Relaxed surfaces of LaCoAsH (P4/nmm)

Miller indices refer to the conventional cell with roughly a = 4.1 Å, c = 7.8 Å. A slab's termination, or an adsorbate's site, needn't be the most stable one. Unless it was free, the lattice is the bulk crystal's, which may come from another functional.

A (101) slab (24 As, 24 Co, 24 H and 24 La atoms), relaxed in r2SCAN:
96
Lattice="9.6914 0 0 -2.8572 14.8154 0 0 0 25.8008" pbc="T T F"
As 5.662 0.77 7.899
As 7.358 4.475 7.913
As -0.612 8.178 7.899
As 1.083 11.883 7.913
H 2.273 2.355 8.376
H 3.985 6.055 8.372
H 5.69 9.763 8.376
H -2.29 13.463 8.372
Co 7.037 2.391 8.709
Co -0.996 6.1 8.735
Co 0.763 9.799 8.709
Co 2.421 13.507 8.735
La 4.386 3.619 9.022
La 6.083 7.34 8.996
La -1.888 11.027 9.022
La -0.192 14.748 8.996
La 0.207 3.309 9.46
La 1.926 7.018 9.477
La 3.624 10.716 9.46
La 5.343 14.426 9.477
H 0.566 0.906 9.943
H 3.983 8.314 9.943
H 2.26 4.606 9.951
H 5.677 12.013 9.951
Co 5.532 0.844 10.274
Co 7.208 4.565 10.297
Co -0.743 8.251 10.274
Co 0.934 11.972 10.297
As 7.33 2.26 10.966
As -0.666 5.965 10.99
As 1.056 9.668 10.966
As 2.751 13.372 10.99
As 3.612 1.737 11.414
As 5.301 5.456 11.385
As 7.029 9.144 11.414
As -0.973 12.864 11.385
H 0.557 3.163 11.866
H 2.263 6.867 11.876
H 3.974 10.571 11.866
H 5.681 14.275 11.876
Co 5.439 3.174 11.99
Co -0.835 10.582 11.99
Co 7.108 6.831 12.051
Co 0.834 14.238 12.051
La 0.834 0.796 12.507
La 2.519 4.5 12.508
La 4.251 8.204 12.507
La 5.936 11.907 12.508
La 6.612 0.358 13.292
La 8.297 4.061 13.294
La 0.338 7.765 13.292
La 2.023 11.469 13.294
Co 3.693 1.683 13.81
Co 5.441 5.434 13.75
Co 7.11 9.091 13.81
Co -0.834 12.842 13.75
H 8.575 1.694 13.935
H 0.594 5.398 13.924
H 2.3 9.102 13.935
H 4.011 12.806 13.924
As 5.52 3.121 14.387
As 7.248 6.809 14.416
As -0.755 10.528 14.387
As 0.973 14.216 14.416
As 1.801 2.597 14.835
As 3.523 6.3 14.81
As 5.218 10.005 14.835
As 6.94 13.708 14.81
Co 1.923 0.293 15.504
Co 3.6 4.014 15.527
Co 5.34 7.7 15.504
Co 7.017 11.421 15.527
H 6.872 0.252 15.85
H 8.566 3.951 15.858
H 0.597 7.659 15.85
H 2.292 11.359 15.858
La 8.925 1.549 16.341
La 0.931 5.247 16.324
La 2.65 8.956 16.341
La 4.349 12.655 16.324
La 4.745 1.238 16.778
La 6.466 4.925 16.805
La -1.529 8.646 16.778
La 0.192 12.333 16.805
Co 2.094 2.466 17.091
Co 3.853 6.165 17.066
Co 5.511 9.874 17.091
Co -2.421 13.573 17.066
H 6.859 2.502 17.425
H -1.127 6.21 17.429
H 0.584 9.91 17.425
H 2.29 13.617 17.429
As 1.774 0.382 17.888
As 3.469 4.087 17.901
As 5.191 7.79 17.888
As 6.887 11.495 17.901

A (100) slab (24 As, 24 Co, 24 H and 24 La atoms), relaxed in r2SCAN:
96
Lattice="11.2853 0 0 -0.5089 11.2738 0 0 0 25.868" pbc="T T F"
As 11.196 1.383 7.709
As 8.25 4.197 7.72
As 5.299 7.02 7.709
As 2.353 9.834 7.72
H 3.657 2.358 7.785
H 0.69 5.168 7.798
H 9.045 7.995 7.785
H 6.078 10.805 7.798
La 6.056 1.902 7.923
La 3.085 4.735 7.926
La 0.159 7.539 7.923
La 8.473 10.372 7.926
Co 9.103 2.154 8.172
Co 6.192 4.993 8.216
Co 3.205 7.791 8.172
Co 0.295 10.629 8.216
H 4.932 0.738 9.737
La 2.5 1.165 9.696
H 1.972 3.572 9.744
La 10.809 3.94 9.717
H 10.32 6.375 9.737
La 7.889 6.802 9.696
H 7.36 9.209 9.744
La 4.912 9.577 9.717
Co 10.503 0.668 9.875
Co 7.555 3.509 9.906
Co 4.606 6.305 9.875
Co 1.658 9.146 9.906
As 8.184 1.2 10.026
As 5.222 4.001 10.037
As 2.286 6.837 10.026
As 10.611 9.638 10.037
H 3.382 2.103 11.82
H 0.443 4.908 11.827
H 8.77 7.74 11.82
H 5.831 10.545 11.827
As 0.102 1.614 11.9
Co 9.057 2.176 11.93
As 8.459 4.464 11.884
As 5.49 7.251 11.9
Co 3.16 7.813 11.93
As 2.562 10.101 11.884
La 5.837 1.7 11.984
La 2.878 4.52 11.971
Co 6.131 4.934 11.977
La -0.06 7.337 11.984
La 8.266 10.157 11.971
Co 0.234 10.571 11.977
Co 10.522 0.683 13.938
La 2.458 1.159 13.884
Co 7.552 3.561 13.891
La 10.805 3.976 13.897
Co 4.625 6.319 13.938
La 7.846 6.796 13.884
Co 1.654 9.198 13.891
La 4.908 9.613 13.897
H 4.912 0.756 14.048
As 8.193 1.245 13.968
H 1.955 3.588 14.041
As 5.224 4.031 13.984
H 10.301 6.393 14.048
As 2.295 6.882 13.968
H 7.343 9.225 14.041
As 10.612 9.668 13.984
As 0.111 1.659 15.842
As 8.46 4.495 15.831
As 5.499 7.296 15.842
As 2.563 10.132 15.831
Co 9.077 2.191 15.993
Co 6.127 4.987 15.962
Co 3.18 7.828 15.993
Co 0.23 10.624 15.962
H 3.362 2.12 16.131
H 0.425 4.924 16.124
H 8.751 7.757 16.131
H 5.814 10.56 16.124
La 5.794 1.694 16.172
La 2.873 4.555 16.151
La -0.103 7.331 16.172
La 8.262 10.192 16.151
Co 10.477 0.705 17.696
Co 7.491 3.503 17.652
Co 4.58 6.342 17.696
Co 1.594 9.14 17.652
La 2.238 0.957 17.945
La 10.598 3.76 17.942
La 7.627 6.594 17.945
La 4.701 9.397 17.942
H 4.637 0.501 18.083
H 1.708 3.327 18.07
As 5.432 4.299 18.148
H 10.026 6.138 18.083
H 7.096 8.964 18.07
As 10.82 9.936 18.148
As 8.384 1.476 18.159
As 2.487 7.113 18.159

A (112) slab (16 As, 16 Co, 16 H and 16 La atoms, net moment 1.2 μB), relaxed in r2SCAN:
64
Lattice="5.7822 0 0 0 9.6914 0 0 0 32.72" pbc="T T F"
As 4.337 0.65 7.907
La 1.446 5.26 8.121
H 0.199 7.323 8.231
H 2.692 7.323 8.231
Co 3.058 2.493 8.493
Co 5.616 2.493 8.493
La 1.446 9.401 8.574
As 4.337 4.435 8.716
La 4.337 7.272 9.969
As 1.446 2.472 10.127
H 0.072 9.125 10.541
H 2.82 9.125 10.541
Co 0.001 4.299 10.59
Co 2.89 4.299 10.59
La 4.337 1.386 10.975
As 1.446 6.133 11.002
As 4.337 4.078 12.492
La 1.446 8.819 12.596
H 0.038 1.125 12.923
H 2.853 1.125 12.923
Co 2.948 5.97 12.874
Co 5.726 5.97 12.874
La 1.446 3.116 13.244
As 4.337 7.856 13.274
As 1.446 5.867 14.731
La 4.337 0.869 14.895
Co 2.894 7.674 15.147
Co 5.779 7.674 15.147
H 0.003 2.842 15.225
H 2.888 2.842 15.225
La 4.337 4.845 15.517
As 1.446 9.505 15.667
As 4.337 7.581 17.053
La 1.446 2.55 17.203
H 2.894 4.553 17.495
H 5.779 4.553 17.495
Co 0.003 9.412 17.573
Co 2.888 9.412 17.573
La 1.446 6.525 17.825
As 4.337 1.527 17.989
As 1.446 9.23 19.446
La 4.337 4.278 19.476
Co 0.057 1.424 19.846
Co 2.834 1.424 19.846
H 2.93 6.27 19.797
H 5.744 6.27 19.797
La 4.337 8.267 20.124
As 1.446 3.316 20.228
As 4.337 1.261 21.718
La 1.446 6.008 21.745
Co 2.892 3.096 22.13
Co 5.781 3.096 22.13
H 2.963 7.961 22.178
H 5.711 7.961 22.178
As 4.337 4.922 22.592
La 1.446 0.123 22.751
As 1.446 2.96 24.004
La 4.337 7.685 24.146
Co 0.167 4.901 24.227
Co 2.725 4.901 24.227
H 3.09 0.071 24.489
H 5.583 0.071 24.489
La 4.337 2.134 24.599
As 1.446 6.744 24.813

A (001) slab (16 As, 16 Co, 16 H and 16 La atoms, net moment 0.5 μB), relaxed in r2SCAN with the first 24 atoms held:
64
Lattice="5.7822 0 0 0 11.5094 0 0 0 31.2358" pbc="T T F"
As 1.446 0 12.918
As 4.337 2.877 12.933
As 1.446 5.755 12.918
As 4.337 8.632 12.933
La 4.337 0 14.19
La 1.446 2.877 14.237
La 4.337 5.755 14.19
La 1.446 8.632 14.237
H 0 1.435 15.618
H 2.891 1.435 15.618
H 0 4.32 15.618
H 2.891 4.32 15.618
H 0 7.19 15.618
H 2.891 7.19 15.618
H 0 10.074 15.618
H 2.891 10.074 15.618
La 1.446 0 17.045
La 4.337 2.877 16.999
La 1.446 5.755 17.045
La 4.337 8.632 16.999
As 4.337 0 18.318
As 1.446 2.877 18.303
As 4.337 5.755 18.318
As 1.446 8.632 18.303
H 2.863 1.31 7.965
H 2.881 4.317 7.97
H 2.917 7.319 7.983
La 4.136 2.846 9.199
La 1.62 5.784 9.237
La 1.504 0.054 9.417
La 4.264 8.569 9.415
As 1.382 2.896 10.498
As 4.404 5.726 10.499
As 1.403 8.654 10.494
As 4.381 11.494 10.485
Co 2.893 1.414 11.657
Co 5.776 1.418 11.73
Co 0.001 4.334 11.746
Co 2.886 4.342 11.665
Co 0 7.173 11.725
Co 2.889 7.162 11.655
Co 2.896 10.103 11.697
Co 5.776 10.096 11.762
Co 2.901 1.42 19.488
Co 5.759 1.425 19.531
Co 2.899 4.329 19.499
Co 0.034 7.159 19.53
Co 2.898 7.225 19.494
Co 2.908 10.044 19.503
Co 0.001 10.092 19.536
Co 0.001 4.348 19.579
As 1.465 0.003 20.664
As 4.286 2.871 20.746
As 1.524 5.763 20.741
As 4.363 8.625 20.729
La 1.265 2.87 22.018
La 4.517 5.757 21.986
La 4.395 11.442 22.13
La 1.398 8.702 22.253
H 0.004 1.411 23.209
H 0.009 4.32 23.234
H 0.017 10.106 23.228
H 2.868 10.13 23.247
H 0.02 7.185 23.257
